Crystal record: Fr2Li3I5 (C2/m)

The starting structure is a guess, made by putting other elements into another crystal's structure, with its cell estimated from like compounds, by learned potentials and a fit to DFT's volumes.

How was it computed?
Structure relaxed by r2SCAN in our DFT code. Relaxed separately: PBEsol (our DFT code) and the machine-learned potential PET-MAD-S 1.6+D3(BJ).

Computing times, on virtual CPUs of a shared AMD EPYC server
Method | k-points | One run
r2SCAN (our DFT code) | 6×6×6 | 1.9 min on 2 CPUs
PBEsol (our DFT code) | 6×6×6 | 83 s on 2 CPUs
r2SCAN+D3(BJ)-ATM (our DFT code) | 6×6×6 | 62 s on 2 CPUs
HSE06 (VASP) | 3×3×3 | not given
DD-RSH-CAM (VASP) | 3×3×3 | not given
PET-MAD-S 1.6+D3(BJ) | n/a | under 1 s on 1 CPU
One run is the wall time to compute the 10-atom cell from scratch, at fixed geometry with those k-points, plus any analysis of its bands, orbitals and charges, which differs between methods. One run of DD-RSH-CAM (VASP) leaves out the run for its permittivity.

Spin-orbit coupling is left out of the properties listed below, though the crystal holds I. The formation energy's elemental references include the I2 molecule.

Where are the atoms?
data_Fr2Li3I5
_symmetry_space_group_name_H-M 'C2/m'
_symmetry_Int_Tables_number 12
_cell_length_a 17.17
_cell_length_b 4.736
_cell_length_c 11.053
_cell_angle_alpha 90
_cell_angle_beta 115.11
_cell_angle_gamma 90
loop_
_atom_site_label
_atom_site_fract_x
_atom_site_fract_y
_atom_site_fract_z
Li1 0 0 0
Li2 0.5477 0 0.2916
I1 0 0.5 0.5
I2 0.1344 0 0.3005
I3 0.4001 0 0.0607
Fr1 0.1863 0 0.7257

What does the calculation predict?
Property | Method and value
Band gap (eV) | r2SCAN gives 4.28, PBEsol gives 3.56
Formation energy (eV/atom) | r2SCAN gives −1.642, PBEsol gives −1.480, PET-MAD-S 1.6+D3(BJ) gives −1.709
Volume per atom (Å³) | r2SCAN gives 40.69, PBEsol gives 38.34, PET-MAD-S 1.6+D3(BJ) gives 38.97
Bulk modulus (GPa) | PET-MAD-S 1.6+D3(BJ) gives 13

In r2SCAN the gap is direct; the valence edge is mainly I p; the conduction edge is mainly Fr s and I s. The hybrid DD-RSH-CAM in the program VASP disagrees on the band gap, giving 6.16 eV.

What is known of its stability?
At 0 K, r2SCAN finds no imaginary vibration at the zone centre.